Relaxed structures: Fm-3m Mg2Sn(110) on Pnma PbBi2S4(001)

3 cells of Mg2Sn(110) on 2 of PbBi2S4(001), with [1-1-2] along [010]; the film is strained by +0.7% and −1.1% in the plane and +0.2% along its normal. The learned potential PET-MAD placed the film on the substrate, for up to three pairs of terminations. DFT then relaxed up to 6 Å on each side of the interface, with the rest of the substrate held and the rest of the film rigid, and the same atoms of each slab alone.

The interface (32 Bi, 60 Mg, 16 Pb, 64 S and 30 Sn atoms), relaxed in r2SCAN+rVV10:
202
Lattice="8.1635 0 0 0 11.7526 0 0 0 67.2" pbc="T T F"
S 1.02 11.451 7.698
S 5.102 11.451 7.698
S 3.063 3.12 7.951
S 7.144 3.12 7.951
Pb 1.024 8.902 8.903
Pb 5.105 8.902 8.903
Bi 3.062 0.795 9.099
Bi 7.144 0.795 9.099
S 3.059 6.433 9.412
S 7.141 6.433 9.412
Bi 1.026 4.331 9.46
Bi 5.108 4.331 9.46
S 3.061 9.724 10.659
S 7.143 9.724 10.659
S 1.018 1.959 11.031
S 5.1 1.959 11.031
Bi 3.064 6.978 12.07
Bi 7.146 6.978 12.07
S 1.022 5.214 12.175
S 5.104 5.214 12.175
Bi 1.02 10.943 12.489
Bi 5.102 10.943 12.489
Pb 3.061 2.912 13.037
Pb 7.143 2.912 13.037
S 1.02 8.674 13.73
S 5.102 8.674 13.73
S 3.061 0.205 13.921
S 7.143 0.205 13.921
S 3.061 6.081 14.988
S 7.143 6.081 14.988
S 1.02 2.798 15.18
S 5.102 2.798 15.18
Pb 3.061 8.789 15.873
Pb 7.143 8.789 15.873
Bi 1.02 5.085 16.506
Bi 5.102 5.085 16.506
Bi 3.061 1.201 16.67
Bi 7.143 1.201 16.67
S 1.02 11.126 16.759
S 5.102 11.126 16.759
S 1.02 7.811 17.907
S 5.102 7.811 17.907
S 3.061 3.942 18.265
S 7.143 3.942 18.265
S 3.061 0.627 19.414
S 7.143 0.627 19.414
Bi 1.02 10.552 19.502
Bi 5.102 10.552 19.502
Bi 3.061 6.668 19.666
Bi 7.143 6.668 19.666
Pb 1.02 2.964 20.299
Pb 5.102 2.964 20.299
S 3.061 8.954 20.993
S 7.143 8.954 20.993
S 1.02 5.671 21.184
S 5.102 5.671 21.184
S 1.02 11.547 22.251
S 5.102 11.547 22.251
S 3.061 3.078 22.443
S 7.143 3.078 22.443
Pb 1.02 8.84 23.136
Pb 5.102 8.84 23.136
Bi 3.061 0.791 23.769
Bi 7.143 0.791 23.769
Bi 1.02 4.675 23.933
Bi 5.102 4.675 23.933
S 3.061 6.503 24.022
S 7.143 6.503 24.022
S 3.061 9.818 25.17
S 7.143 9.818 25.17
S 1.02 1.934 25.528
S 5.102 1.934 25.528
S 1.02 5.25 26.677
S 5.102 5.25 26.677
Bi 3.061 7.077 26.765
Bi 7.143 7.077 26.765
Bi 1.02 10.961 26.929
Bi 5.102 10.961 26.929
Pb 3.061 2.912 27.562
Pb 7.143 2.912 27.562
S 1.02 8.674 28.256
S 5.102 8.674 28.256
S 3.061 0.205 28.447
S 7.143 0.205 28.447
S 3.061 6.081 29.514
S 7.143 6.081 29.514
S 1.02 2.798 29.706
S 5.102 2.798 29.706
Pb 3.061 8.789 30.399
Pb 7.143 8.789 30.399
Bi 3.29 1.149 30.963
Bi 0.989 5.145 31.038
Bi 7.196 1.176 31.186
Bi 5.056 5.25 31.158
S 1.118 11.117 31.302
S 5.113 11.184 31.606
S 5.143 7.744 32.265
S 0.845 7.673 32.402
S 7.138 4.12 32.654
S 3.241 4.771 33.532
Pb 4.894 2.653 33.896
Bi 7.065 6.799 33.903
S 7.597 0.872 33.983
Bi 1.25 10.792 33.958
S 2.693 1.054 34.927
Pb 0.965 3.313 35.044
Bi 3.25 7.195 35.144
S 7.155 9.121 35.129
Bi 5.551 11.166 35.363
S 0.878 6.474 36.04
S 6.108 3.278 36.149
S 3.211 9.819 36.24
Mg 2.035 0.08 37.383
Mg 7.527 8.043 37.437
Sn 4.777 6.778 37.768
Mg 7.297 2.098 37.949
Mg 4.564 3.905 37.88
Sn 7.286 11.022 37.876
Sn 1.871 2.943 37.969
Mg 1.971 5.761 38.103
Mg 4.688 9.602 38.196
Sn 0.4 6.939 40.201
Mg 3.157 7.868 40.247
Mg 0.412 9.817 40.245
Sn 3.104 10.816 40.227
Mg 5.86 0.113 40.269
Mg 3.155 1.951 40.277
Sn 5.869 2.989 40.322
Mg 0.447 3.962 40.274
Mg 5.909 5.841 40.282
Mg 1.8 0.051 42.641
Mg 7.232 1.999 42.641
Sn 1.793 2.983 42.641
Mg 4.521 3.968 42.641
Mg 1.789 5.917 42.641
Sn 4.514 6.901 42.641
Mg 7.242 7.886 42.641
Mg 4.511 9.834 42.641
Sn 7.235 10.818 42.641
Mg 5.881 0.051 45.029
Mg 3.15 1.999 45.029
Sn 5.875 2.983 45.029
Mg 0.439 3.968 45.029
Mg 5.871 5.917 45.029
Sn 0.432 6.901 45.029
Mg 3.16 7.886 45.029
Mg 0.429 9.834 45.029
Sn 3.154 10.818 45.029
Mg 1.8 0.051 47.417
Mg 7.232 1.999 47.417
Sn 1.793 2.983 47.417
Mg 4.521 3.968 47.417
Mg 1.789 5.917 47.417
Sn 4.514 6.901 47.417
Mg 7.242 7.886 47.417
Mg 4.511 9.834 47.417
Sn 7.235 10.818 47.417
Mg 5.881 0.051 49.805
Mg 3.15 1.999 49.805
Sn 5.875 2.983 49.805
Mg 0.439 3.968 49.805
Mg 5.871 5.917 49.805
Sn 0.432 6.901 49.805
Mg 3.16 7.886 49.805
Mg 0.429 9.834 49.805
Sn 3.154 10.818 49.805
Mg 1.8 0.051 52.193
Mg 7.232 1.999 52.193
Sn 1.793 2.983 52.193
Mg 4.521 3.968 52.193
Mg 1.789 5.917 52.193
Sn 4.514 6.901 52.193
Mg 7.242 7.886 52.193
Mg 4.511 9.834 52.193
Sn 7.235 10.818 52.193
Mg 5.881 0.051 54.581
Mg 3.15 1.999 54.581
Sn 5.875 2.983 54.581
Mg 0.439 3.968 54.581
Mg 5.871 5.917 54.581
Sn 0.432 6.901 54.581
Mg 3.16 7.886 54.581
Mg 0.429 9.834 54.581
Sn 3.154 10.818 54.581
Mg 1.836 0.021 57.011
Mg 7.194 2.027 57.01
Sn 1.791 2.982 56.977
Mg 4.558 3.939 57.011
Mg 1.752 5.945 57.01
Sn 4.512 6.899 56.977
Mg 7.279 7.856 57.011
Mg 4.473 9.862 57.01
Sn 7.233 10.817 56.977
Mg 5.77 0.138 59.192
Mg 3.255 1.915 59.2
Mg 0.327 4.056 59.192
Mg 5.976 5.833 59.2
Mg 3.049 7.973 59.192
Mg 0.534 9.75 59.2
Sn 5.872 2.983 59.48
Sn 0.43 6.901 59.48
Sn 3.151 10.819 59.48

The strained slab of Fm-3m Mg2Sn(110) alone (60 Mg and 30 Sn atoms), relaxed in r2SCAN+rVV10:
90
Lattice="8.1635 0 0 0 11.7526 0 0 0 35.84" pbc="T T F"
Sn 1.811 2.977 7.046
Sn 4.532 6.895 7.046
Sn 7.253 10.813 7.046
Mg 1.7 0.138 7.319
Mg 7.364 1.9 7.319
Mg 4.421 4.055 7.32
Mg 1.921 5.818 7.318
Mg 7.142 7.973 7.32
Mg 4.642 9.735 7.317
Mg 5.939 0.018 9.528
Mg 3.127 2.02 9.528
Sn 5.894 2.977 9.529
Mg 0.497 3.935 9.528
Mg 5.848 5.937 9.529
Sn 0.452 6.895 9.529
Mg 3.218 7.853 9.528
Mg 0.406 9.855 9.529
Sn 3.172 10.812 9.529
Mg 1.819 0.046 11.95
Mg 7.251 1.994 11.95
Mg 4.54 3.963 11.95
Mg 1.809 5.911 11.95
Mg 7.261 7.881 11.95
Mg 4.53 9.829 11.95
Sn 1.812 2.978 11.95
Sn 4.533 6.895 11.95
Sn 7.254 10.813 11.95
Mg 5.901 0.046 14.338
Mg 3.169 1.994 14.338
Sn 5.894 2.978 14.338
Mg 0.459 3.963 14.338
Mg 5.89 5.911 14.338
Sn 0.452 6.895 14.338
Mg 3.18 7.881 14.338
Mg 0.448 9.829 14.338
Sn 3.173 10.813 14.338
Mg 1.819 0.046 16.726
Mg 7.251 1.994 16.726
Sn 1.812 2.978 16.726
Mg 4.54 3.963 16.726
Mg 1.809 5.911 16.726
Sn 4.533 6.895 16.726
Mg 7.261 7.881 16.726
Mg 4.53 9.829 16.726
Sn 7.254 10.813 16.726
Mg 5.901 0.046 19.114
Mg 3.169 1.994 19.114
Sn 5.894 2.978 19.114
Mg 0.459 3.963 19.114
Mg 5.89 5.911 19.114
Sn 0.452 6.895 19.114
Mg 3.18 7.881 19.114
Mg 0.448 9.829 19.114
Sn 3.173 10.813 19.114
Mg 1.819 0.046 21.502
Mg 7.251 1.994 21.502
Sn 1.812 2.978 21.502
Mg 4.54 3.963 21.502
Mg 1.809 5.911 21.502
Sn 4.533 6.895 21.502
Mg 7.261 7.881 21.502
Mg 4.53 9.829 21.502
Sn 7.254 10.813 21.502
Mg 5.901 0.046 23.89
Mg 3.169 1.994 23.89
Sn 5.894 2.978 23.89
Mg 0.459 3.963 23.89
Mg 5.89 5.911 23.89
Sn 0.452 6.895 23.89
Mg 3.18 7.881 23.89
Mg 0.448 9.829 23.89
Sn 3.173 10.813 23.89
Mg 1.856 0.016 26.32
Mg 7.214 2.022 26.319
Sn 1.81 2.977 26.286
Mg 4.577 3.933 26.32
Mg 1.771 5.939 26.319
Sn 4.532 6.894 26.286
Mg 7.298 7.851 26.32
Mg 4.493 9.857 26.319
Sn 7.253 10.812 26.286
Mg 5.789 0.133 28.501
Mg 3.275 1.91 28.509
Mg 0.347 4.051 28.501
Mg 5.996 5.827 28.509
Mg 3.068 7.968 28.501
Mg 0.553 9.745 28.509
Sn 5.891 2.978 28.789
Sn 0.449 6.896 28.789
Sn 3.17 10.813 28.789
